Relaxed structures from a DFT study of an O vacancy near the interface of amorphous HfO2 on amorphous Al2O3

They can include metastable forms and reference structures, such as a clean host or a free molecule. Learned potentials proposed many of the starting structures, and made any amorphous part.

A reaction's end (Al52H2Hf40O157, charge +2), relaxed in r2SCAN:
251
Lattice="11 0 0 0 11 0 0 0 23.3476" pbc="T T T"
Al 7.736 5.711 0.057
Al 3.272 7.266 0.101
O 0.729 4.57 0.167
Hf 10.957 6.614 0.279
Hf 1.135 9.543 0.378
O 2.271 0.26 0.454
Hf 4.79 2.268 0.486
O 9.706 3.039 0.505
O 3.69 5.584 0.628
O 6.994 7.223 0.678
Hf 8.178 1.815 0.813
Hf 7.951 8.938 1.118
Hf 4.475 10.03 1.068
O 9.904 8.204 1.172
O 1.612 7.702 1.282
O 4.364 7.898 1.422
O 8.537 10.949 1.442
O 0.994 2.045 1.629
O 7.46 4.967 1.651
Hf 5.345 5.861 1.9
O 6.248 9.819 1.911
O 4.33 1.085 1.995
O 5.034 3.761 1.963
O 10.148 5.657 2.024
Hf 0.045 3.832 2.175
O 0.67 10.02 2.301
O 6.979 1.741 2.544
O 3.222 9.944 2.646
Hf 2.296 0.795 2.73
O 1.643 4.465 3.039
Hf 10.577 8.444 3.137
Hf 2.834 7.996 3.171
O 8.402 9.068 3.194
Hf 8.42 5.285 3.403
O 3.874 6.297 3.372
Hf 7.341 10.918 3.436
O 9.54 3.493 3.549
O 6.564 6.462 3.528
Hf 5.315 2.641 3.676
O 1.071 7.293 3.832
O 3.491 1.848 4.113
O 9.41 7.008 4.166
O 8.994 0.569 4.442
O 1.259 0.884 4.424
O 7.076 3.93 4.36
O 4.549 4.244 4.601
Hf 2.661 5.067 4.604
Hf 7.476 7.941 4.763
O 6.33 9.732 4.757
O 3.242 8.495 5.029
O 10.726 9.183 5.01
O 6.497 1.487 5.079
Hf 8.428 2.497 5.06
Hf 10.783 0.123 5.482
O 1.891 3.465 5.529
Hf 5.791 5.529 5.645
O 7.821 5.991 5.662
O 5.768 7.531 5.905
Hf 10.742 7.177 5.999
O 4.187 0.232 6.098
Hf 2.655 1.606 6.069
O 10.195 5.107 6.073
O 1.518 6.034 6.066
Hf 4.682 9.265 6.071
O 10.325 2.07 6.161
O 8.524 8.627 6.257
O 3.947 5.607 6.713
O 1.454 0.009 6.794
O 4.358 2.773 6.875
O 8.184 3.197 6.889
Hf 0.727 4.131 7.029
Hf 5.68 1.234 7.171
O 1.048 8.198 7.298
O 7.772 0.837 7.435
Hf 8.543 5.142 7.434
O 9.948 10.626 7.434
O 6.424 5.034 7.522
Hf 7.963 9.847 7.621
Hf 2.674 6.926 7.734
O 5.92 10.127 7.712
O 1.677 2.42 7.818
O 9.721 6.951 7.785
O 3.778 8.68 7.899
Hf 9.474 1.776 8.049
Hf 0.729 9.927 8.339
O 10.149 3.788 8.374
Hf 4.84 4.135 8.415
O 1.515 5.356 8.448
O 4.003 0.85 8.755
O 6.04 2.469 8.779
O 4.13 5.94 9.3
O 0.083 0.822 9.357
O 8.45 9.194 9.392
O 8.502 5.494 9.48
Hf 4.362 9.954 9.456
Hf 2.231 1.685 9.639
O 3.276 3.516 9.639
O 2.196 10.351 9.729
Hf 9.528 7.317 9.814
O 0.071 8.676 9.887
O 8.945 2.146 9.962
O 2.289 7.314 9.977
O 5.843 8.461 10.037
Hf 2.241 5.203 10.315
Hf 9.692 4.019 10.422
O 5.955 10.967 10.437
O 0.916 3.656 10.518
Hf 5.528 1.955 10.682
O 5.607 4.035 10.686
O 10.672 5.975 10.932
Hf 4.565 7.152 10.88
Hf 7.312 9.561 11.073
Hf 10.254 0.823 11.263
O 3.7 1.507 11.267
Hf 1.572 8.886 11.339
O 3.693 8.978 11.271
O 8.508 7.825 11.512
O 1.299 1.381 11.631
O 8.329 0.213 11.74
O 8.259 4.35 11.841
Al 6.553 4.768 11.892
O 3.271 5.931 12.017
O 6.215 6.509 12.004
O 10.219 2.717 12.1
O 0.006 10.078 12.086
Al 0.943 3.122 12.226
O 6.478 2.041 12.52
Al 2.761 1.144 12.742
Al 10.836 6.21 12.693
O 1.153 7.425 12.821
Al 7.597 7.263 12.966
O 6.923 9.014 13.034
O 0.785 4.75 13.054
Al 8.141 1.284 13.226
O 2.127 10.41 13.257
O 2.28 2.836 13.404
O 9.175 6.123 13.47
O 4.275 0.552 13.621
Al 8.48 4.376 13.642
Al 2.734 6.586 13.61
O 9.848 0.702 13.668
O 6.683 4.551 13.692
Al 0.337 10.629 13.858
Al 5.633 1.546 13.999
O 3.535 8.148 14.029
O 8.646 2.74 14.206
Al 3.586 9.965 14.274
O 7.008 0.509 14.443
O 4.449 5.835 14.425
Al 6.803 9.785 14.612
Al 1.559 4.067 14.678
O 6.926 7.155 14.798
O 0.863 1.16 14.925
Al 10.237 2.093 14.873
Al 5.455 4.532 14.912
Al 4.908 7.482 15.023
O 2.003 5.813 15.096
O 10.774 9.614 15.211
O 5.271 2.766 15.261
O 10.82 3.831 15.29
H 7.78 5.715 15.275
O 5.212 9.391 15.277
O 8.366 5.042 15.711
O 8.147 9.334 15.674
O 3.11 10.805 15.791
O 2.385 3.19 16.018
Al 2.198 1.341 16.055
Al 8.14 7.627 16.069
O 9.844 7.111 16.224
O 9.648 1.265 16.323
Al 10.245 5.202 16.38
Al 9.353 10.487 16.363
H 6.024 4.946 16.515
Al 0.032 8.447 16.511
O 4.26 7.193 16.677
Al 2.305 6.269 16.839
Al 5.543 2.304 17.02
Al 4.279 10.312 17.073
O 1.607 7.942 17.165
O 7.232 2.869 17.259
Al 7.659 4.625 17.349
O 0.669 5.584 17.332
O 5.398 0.637 17.377
O 7.238 7.098 17.507
O 8.036 0.014 17.647
Al 8.507 1.692 17.558
O 10.342 9.712 17.633
O 2.583 1.543 17.762
Al 2.591 3.367 17.811
O 9.483 4.444 17.873
Al 5.476 7.555 17.879
O 4.554 3.296 18.043
O 5.428 9.275 18.033
O 3.081 5.196 18.069
O 2.9 10.099 18.256
Al 6.766 10.312 18.63
Al 2.031 8.691 18.722
O 1.081 3.54 18.846
Al 4.672 4.866 18.805
Al 0.163 5.084 19.011
O 9.101 2.099 19.134
O 7.477 5.064 19.074
O 5.246 6.487 19.233
Al 10.651 10.425 19.243
Al 2.666 0.565 19.301
Al 7.887 6.967 19.306
O 9.602 6.896 19.521
O 7.548 8.871 19.452
O 0.823 0.688 19.553
Al 8.78 3.862 19.612
O 0.598 9.024 19.708
O 1.007 6.348 19.98
O 3.003 7.98 19.979
O 6.659 0.434 20.079
O 2.708 2.134 20.235
Al 0.921 2.379 20.164
O 9.393 10.787 20.393
Al 8.21 1.287 20.517
O 10.26 4.237 20.526
O 5.073 4.384 20.506
Al 10.86 7.613 20.476
O 3.703 10.729 20.604
O 7.792 3.06 20.858
Al 2.548 6.432 20.85
O 7.153 7.001 21
Al 5.622 6.105 21.109
Al 3.668 3.21 21.155
O 2.695 4.688 21.179
Al 7.157 8.747 21.165
Al 3.893 8.964 21.187
Al 5.273 0.309 21.29
O 5.087 2.171 21.502
O 5.586 9.398 21.485
Al 6.351 3.478 21.669
O 4.239 7.018 21.779
O 0.469 2.445 21.912
Al 9.405 10.582 22.138
O 10.931 8.159 22.187
O 8.399 1.012 22.295
Al 10.366 3.917 22.367
O 6.374 5.097 22.44
O 8.25 9.288 22.445
O 1.858 6.526 22.523
O 9.39 5.54 22.736
O 3.078 9.034 22.848
O 10.907 10.963 22.93
O 3.162 3.071 22.975
Al 2.454 4.747 23
O 5.225 0.342 23.089
Al 0.959 1.417 23.301
O 6.663 2.765 23.325

A reaction's end (Al52H2Hf40O157, charge +2), relaxed in r2SCAN:
251
Lattice="11 0 0 0 11 0 0 0 23.3476" pbc="T T T"
Al 7.764 5.699 0.058
Al 3.284 7.259 0.101
O 0.759 4.555 0.175
Hf 10.98 6.6 0.277
Hf 1.157 9.524 0.367
O 2.295 0.242 0.464
Hf 4.822 2.248 0.496
O 9.74 3.006 0.502
O 3.712 5.578 0.626
O 7.027 7.218 0.662
Hf 8.208 1.787 0.812
Hf 7.98 8.927 1.119
Hf 4.492 10.015 1.072
O 9.939 8.195 1.174
O 1.663 7.691 1.252
O 4.389 7.891 1.416
O 8.57 10.932 1.457
O 1.02 2.033 1.64
O 7.476 4.964 1.653
Hf 5.356 5.848 1.901
O 6.272 9.812 1.903
O 4.354 1.077 2.008
O 5.052 3.753 1.962
O 10.159 5.638 2.018
Hf 0.067 3.822 2.187
O 0.707 10.002 2.297
O 6.997 1.731 2.541
Hf 2.313 0.78 2.744
O 3.262 9.938 2.67
O 1.653 4.468 3.049
Hf 10.592 8.453 3.15
Hf 2.849 7.989 3.162
O 8.409 9.057 3.196
Hf 8.434 5.277 3.4
O 3.89 6.289 3.373
Hf 7.353 10.912 3.433
O 6.578 6.463 3.527
O 9.553 3.487 3.556
Hf 5.314 2.637 3.678
O 1.082 7.291 3.778
O 3.483 1.859 4.113
O 9.417 6.999 4.169
O 1.257 0.885 4.431
O 7.084 3.935 4.357
O 8.992 0.575 4.454
O 4.549 4.238 4.603
Hf 2.657 5.086 4.627
Hf 7.476 7.935 4.764
O 6.354 9.736 4.776
O 3.225 8.463 5.04
O 10.734 9.197 5.01
O 6.492 1.495 5.083
Hf 8.422 2.505 5.069
Hf 10.778 0.136 5.493
O 1.881 3.476 5.537
Hf 5.774 5.539 5.641
O 7.802 6 5.689
O 5.765 7.544 5.903
O 1.45 6.048 6.048
Hf 10.652 7.184 6.032
O 4.181 0.236 6.055
Hf 2.647 1.616 6.08
O 10.137 5.102 6.086
Hf 4.664 9.268 6.063
O 10.309 2.089 6.182
O 8.567 8.596 6.255
O 3.902 5.646 6.658
O 1.439 0.024 6.811
O 4.341 2.783 6.874
O 8.147 3.193 6.903
Hf 0.681 4.133 7.017
Hf 5.661 1.227 7.161
O 0.987 8.21 7.301
O 7.746 0.838 7.447
O 9.923 10.637 7.429
O 6.378 5.032 7.524
Hf 8.498 5.131 7.469
Hf 7.942 9.845 7.589
Hf 2.623 6.947 7.697
O 5.897 10.126 7.691
O 1.652 2.441 7.822
O 9.677 6.923 7.821
O 3.74 8.697 7.882
Hf 9.438 1.796 8.073
Hf 0.689 9.938 8.344
O 10.114 3.807 8.395
Hf 4.813 4.117 8.425
O 1.49 5.362 8.42
O 3.916 0.825 8.672
O 5.986 2.444 8.792
O 4.109 5.94 9.284
O 0.044 0.847 9.357
O 8.411 9.218 9.365
Hf 4.319 9.963 9.44
O 8.432 5.488 9.527
Hf 2.228 1.685 9.615
O 3.248 3.53 9.659
O 2.153 10.361 9.741
Hf 9.478 7.332 9.832
O 2.251 7.337 9.932
O 0.02 8.699 9.895
O 8.883 2.185 9.976
O 5.801 8.486 10.018
Hf 2.21 5.235 10.287
O 5.929 10.992 10.379
O 0.864 3.731 10.541
Hf 9.673 4.038 10.474
Hf 5.574 1.965 10.728
O 5.666 4.036 10.69
Hf 4.535 7.167 10.854
O 10.611 6.03 10.965
Hf 7.279 9.605 11.054
O 3.729 1.51 11.239
Hf 10.236 0.835 11.268
Hf 1.534 8.901 11.331
O 3.654 8.985 11.258
O 8.44 7.867 11.491
O 1.311 1.426 11.612
O 8.315 0.235 11.746
Al 6.663 4.832 11.818
O 8.36 4.458 11.984
O 3.201 5.971 11.99
O 6.186 6.532 11.955
O 10.21 2.699 12.095
O 10.992 10.106 12.09
Al 0.922 3.155 12.231
O 6.494 2.004 12.569
Al 2.764 1.164 12.711
Al 10.748 6.259 12.73
O 1.096 7.453 12.828
Al 7.513 7.332 12.948
O 6.853 9.07 12.998
O 0.69 4.774 13.093
O 2.108 10.438 13.241
Al 8.155 1.306 13.267
O 2.309 2.904 13.375
O 4.269 0.525 13.579
O 6.594 4.558 13.623
O 9.08 6.312 13.553
Al 2.645 6.623 13.59
O 9.848 0.734 13.673
Al 8.381 4.52 13.892
Al 0.335 10.659 13.866
Al 5.659 1.421 14.014
O 3.501 8.16 14.024
O 8.627 2.798 14.249
Al 3.555 9.974 14.263
O 4.306 5.817 14.351
O 7.047 0.432 14.484
Al 5.158 4.374 14.494
Al 1.526 4.101 14.681
O 6.724 7.227 14.714
Al 6.815 9.671 14.665
O 0.869 1.212 14.918
Al 10.218 2.108 14.899
Al 4.877 7.464 14.982
O 1.944 5.853 15.103
O 5.221 2.738 15.166
O 10.792 9.621 15.202
O 10.828 3.82 15.335
O 5.158 9.427 15.307
O 8.187 9.12 15.642
O 8.396 5.192 15.763
O 3.084 10.833 15.769
Al 8.177 7.254 15.871
Al 2.211 1.374 16.047
O 2.417 3.238 15.996
H 6.176 5.277 16.031
O 9.959 7.074 16.214
O 9.619 1.192 16.296
Al 9.312 10.384 16.326
H 5.631 4.926 16.428
Al 10.311 5.227 16.388
Al 0.058 8.449 16.501
O 4.303 7.125 16.655
Al 2.325 6.283 16.849
Al 5.564 2.334 16.937
Al 4.325 10.309 16.992
O 7.263 2.913 17.13
O 1.645 7.956 17.161
O 5.371 0.688 17.276
Al 7.905 4.593 17.36
O 0.737 5.56 17.358
Al 8.45 1.628 17.496
O 7.26 7.004 17.455
O 10.351 9.707 17.625
O 7.983 10.946 17.578
O 2.638 1.595 17.748
Al 2.599 3.415 17.792
Al 5.539 7.545 17.836
O 4.652 3.428 17.909
O 9.617 4.418 17.929
O 5.462 9.27 18
O 3.091 5.226 18.125
O 2.951 10.111 18.221
Al 2.076 8.71 18.71
Al 6.818 10.224 18.652
Al 4.679 4.895 18.846
O 1.128 3.53 18.869
Al 0.192 5.062 19.019
O 9.017 2.069 19.077
O 7.542 5.002 19.052
O 5.314 6.495 19.225
Al 10.694 10.427 19.217
Al 2.724 0.569 19.268
Al 7.911 6.918 19.275
O 0.872 0.69 19.535
O 9.625 6.868 19.522
O 7.578 8.806 19.455
Al 8.824 3.814 19.644
O 0.632 9.021 19.694
O 1.019 6.327 19.999
O 3.029 7.967 19.965
O 6.68 0.396 20.056
O 2.777 2.122 20.227
Al 0.991 2.368 20.181
O 9.428 10.786 20.37
Al 8.218 1.258 20.511
O 10.304 4.178 20.546
O 5.113 4.37 20.506
Al 10.883 7.607 20.461
O 3.74 10.709 20.586
Al 2.566 6.419 20.843
O 7.846 3.034 20.902
O 7.2 6.946 21
Al 5.653 6.091 21.126
Al 3.714 3.196 21.169
O 2.736 4.673 21.177
Al 7.192 8.689 21.177
Al 3.926 8.945 21.177
Al 5.303 0.284 21.285
O 5.138 2.154 21.496
O 5.625 9.369 21.473
Al 6.393 3.459 21.688
O 4.263 7.004 21.772
O 0.532 2.424 21.926
Al 9.437 10.556 22.117
O 10.957 8.15 22.179
O 8.404 0.966 22.291
Al 10.405 3.89 22.379
O 8.289 9.258 22.437
O 6.39 5.076 22.458
O 1.881 6.505 22.515
O 9.419 5.518 22.737
O 3.106 9.026 22.834
O 10.925 10.949 22.929
O 3.21 3.065 22.976
Al 2.482 4.737 22.998
O 5.237 0.321 23.084
Al 0.98 1.394 23.319
O 6.693 2.746 23.339

A reaction's end (Al52H2Hf40O157, charge +2), relaxed in HSE06:
251
Lattice="11 0 0 0 11 0 0 0 23.3476" pbc="T T T"
Al 7.718 5.713 0.06
Al 3.271 7.279 0.079
O 0.723 4.583 0.168
Hf 10.95 6.629 0.284
O 2.244 0.296 0.425
Hf 1.155 9.567 0.372
Hf 4.787 2.254 0.473
O 9.689 3.029 0.511
O 3.692 5.601 0.608
O 6.982 7.227 0.657
Hf 8.166 1.794 0.785
Hf 7.945 8.932 1.104
Hf 4.49 10.03 1.052
O 1.635 7.723 1.23
O 9.897 8.204 1.172
O 4.363 7.901 1.408
O 8.526 10.938 1.429
O 0.975 2.052 1.644
O 7.423 4.978 1.65
Hf 5.317 5.859 1.909
O 6.247 9.815 1.917
O 4.313 1.067 1.968
O 5.018 3.752 1.952
O 10.132 5.657 2.026
Hf 0.048 3.852 2.196
O 0.648 10.036 2.277
O 6.961 1.731 2.512
O 3.179 9.946 2.571
Hf 2.296 0.808 2.724
O 1.618 4.483 3.077
Hf 2.831 8.002 3.128
Hf 10.567 8.48 3.142
O 8.39 9.069 3.182
Hf 8.403 5.287 3.388
O 3.858 6.293 3.357
Hf 7.353 10.928 3.428
O 6.556 6.476 3.534
O 9.534 3.514 3.559
Hf 5.319 2.659 3.675
O 1.07 7.336 3.762
O 3.5 1.853 4.105
O 9.396 7.008 4.165
O 7.078 3.937 4.346
O 8.998 0.61 4.429
O 1.27 0.904 4.434
O 4.545 4.247 4.612
Hf 2.653 5.112 4.65
Hf 7.47 7.944 4.761
O 6.383 9.76 4.797
O 3.256 8.565 4.958
O 10.706 9.219 4.994
O 6.505 1.508 5.069
Hf 8.421 2.523 5.074
Hf 10.78 0.151 5.48
O 1.914 3.485 5.562
Hf 5.743 5.562 5.655
O 7.781 6.006 5.697
O 5.789 7.579 5.911
O 1.373 6.038 6.037
Hf 10.592 7.179 6.024
O 4.209 0.261 6.071
Hf 2.659 1.618 6.077
O 10.096 5.08 6.098
Hf 4.671 9.277 6.058
O 10.303 2.098 6.187
O 8.581 8.577 6.256
O 3.842 5.834 6.494
O 1.44 0.024 6.794
O 8.124 3.179 6.922
O 4.393 2.808 6.958
Hf 0.661 4.113 7.011
Hf 5.676 1.225 7.177
O 0.957 8.212 7.273
O 7.753 0.818 7.442
O 9.923 10.638 7.408
O 6.33 5.033 7.526
Hf 8.476 5.119 7.469
Hf 7.949 9.831 7.582
Hf 2.57 6.952 7.661
O 5.904 10.116 7.706
O 1.659 2.417 7.82
O 9.661 6.903 7.824
O 3.73 8.683 7.856
Hf 9.435 1.789 8.081
Hf 0.685 9.941 8.327
O 10.106 3.792 8.403
O 1.539 5.313 8.39
Hf 4.916 4.039 8.58
O 3.935 0.787 8.674
O 6.041 2.361 8.88
O 0.047 0.812 9.349
O 4.155 5.888 9.306
O 8.424 9.216 9.361
Hf 4.337 9.916 9.423
O 8.437 5.469 9.523
Hf 2.269 1.652 9.597
O 3.245 3.503 9.67
O 2.167 10.325 9.721
Hf 9.475 7.315 9.827
O 2.235 7.29 9.889
O 0.024 8.69 9.878
O 8.904 2.164 9.986
O 5.832 8.447 10.018
Hf 2.235 5.22 10.269
O 5.923 10.934 10.421
O 0.842 3.769 10.548
Hf 9.658 4.03 10.489
O 5.694 3.979 10.742
Hf 5.636 1.888 10.812
Hf 4.595 7.116 10.859
O 10.585 6.04 10.977
Hf 7.305 9.578 11.063
O 3.763 1.497 11.239
O 3.664 8.921 11.219
Hf 10.275 0.802 11.268
Hf 1.556 8.854 11.284
O 8.433 7.844 11.478
O 1.343 1.423 11.572
O 8.353 0.207 11.765
O 8.354 4.442 12.022
Al 6.627 4.75 11.96
O 3.234 5.963 11.991
O 6.203 6.475 11.997
O 10.219 2.659 12.091
O 0.067 10.091 12.1
Al 0.916 3.142 12.204
O 6.574 2.008 12.616
Al 2.791 1.182 12.711
Al 10.769 6.269 12.729
O 1.14 7.436 12.813
Al 7.54 7.301 12.949
O 6.885 9.048 13.001
O 0.663 4.762 13.084
Al 8.214 1.273 13.294
O 2.176 10.47 13.273
O 2.274 2.89 13.352
O 4.328 0.57 13.578
O 9.114 6.34 13.567
Al 2.712 6.63 13.581
O 9.91 0.694 13.693
O 6.655 4.53 13.748
Al 8.443 4.491 13.918
Al 0.41 10.639 13.88
O 3.557 8.173 14.022
Al 5.716 1.458 14.056
O 8.694 2.758 14.269
Al 3.626 10.012 14.27
O 4.41 5.797 14.432
O 7.084 0.407 14.504
Al 1.529 4.115 14.608
O 6.771 7.256 14.728
Al 6.869 9.631 14.672
O 0.938 1.177 14.95
Al 10.288 2.071 14.899
Al 5.429 4.512 14.944
Al 4.919 7.455 14.98
O 1.991 5.855 15.067
O 10.867 9.579 15.204
O 5.327 2.706 15.285
O 10.852 3.795 15.335
O 5.2 9.425 15.32
O 8.258 9.095 15.649
O 8.481 5.192 15.733
Al 8.256 7.207 15.837
O 3.21 10.923 15.79
O 2.342 3.255 15.954
Al 2.29 1.431 16.058
O 9.75 1.155 16.32
O 10.048 7.014 16.262
Al 9.381 10.359 16.324
Al 10.328 5.167 16.411
Al 0.111 8.411 16.498
H 5.985 4.865 16.563
O 4.271 7.148 16.654
Al 2.485 6.27 16.788
Al 5.825 2.203 16.94
Al 4.382 10.268 16.999
O 7.443 2.869 17.164
O 1.662 7.864 17.199
Al 7.75 4.699 17.29
O 0.892 5.307 17.34
O 5.516 0.573 17.364
O 7.314 6.949 17.437
Al 8.636 1.626 17.541
O 10.4 9.655 17.618
O 8.087 10.961 17.599
Al 1.99 3.697 17.659
O 2.678 1.806 17.802
Al 5.563 7.475 17.814
O 9.559 4.522 17.954
O 3.239 5.01 17.954
O 5.472 9.197 17.997
H 4.033 2.579 18.126
O 4.915 3.073 18.167
O 2.929 10.159 18.176
Al 6.803 10.261 18.576
Al 2.092 8.726 18.695
Al 4.795 4.759 18.772
O 0.877 3.543 19.013
O 7.452 4.989 19.039
O 9.149 2.062 19.134
Al 10.98 5.147 19.143
O 5.261 6.423 19.172
Al 10.681 10.395 19.207
Al 2.7 0.6 19.265
Al 7.942 6.927 19.252
O 7.607 8.818 19.393
O 0.855 0.669 19.472
O 9.678 6.821 19.497
Al 8.727 3.802 19.611
O 0.652 9.021 19.695
O 3.035 7.976 19.943
O 6.686 0.366 20.044
O 1.033 6.339 19.975
Al 0.921 2.296 20.221
O 2.683 2.09 20.307
O 9.432 10.751 20.371
Al 8.216 1.233 20.49
O 5.058 4.361 20.504
Al 10.91 7.622 20.47
O 3.737 10.712 20.541
O 10.094 4.301 20.619
O 7.707 2.962 20.781
Al 2.578 6.429 20.84
O 7.171 6.978 20.926
Al 5.637 6.088 21.064
Al 7.179 8.723 21.108
Al 3.647 3.204 21.173
O 2.693 4.686 21.175
Al 3.92 8.955 21.156
Al 5.292 0.286 21.259
O 5.611 9.376 21.437
O 5.067 2.149 21.49
Al 6.334 3.453 21.647
O 4.253 7.005 21.742
O 0.423 2.444 21.926
Al 9.411 10.547 22.118
O 10.924 8.163 22.17
O 8.411 0.983 22.267
Al 10.331 3.936 22.399
O 6.411 5.084 22.384
O 8.245 9.265 22.416
O 1.863 6.535 22.5
O 9.379 5.567 22.788
O 3.109 9.049 22.816
O 10.891 10.954 22.926
O 3.176 3.098 22.982
Al 2.449 4.764 22.989
O 5.238 0.323 23.06
Al 0.901 1.425 23.324
O 6.657 2.756 23.3
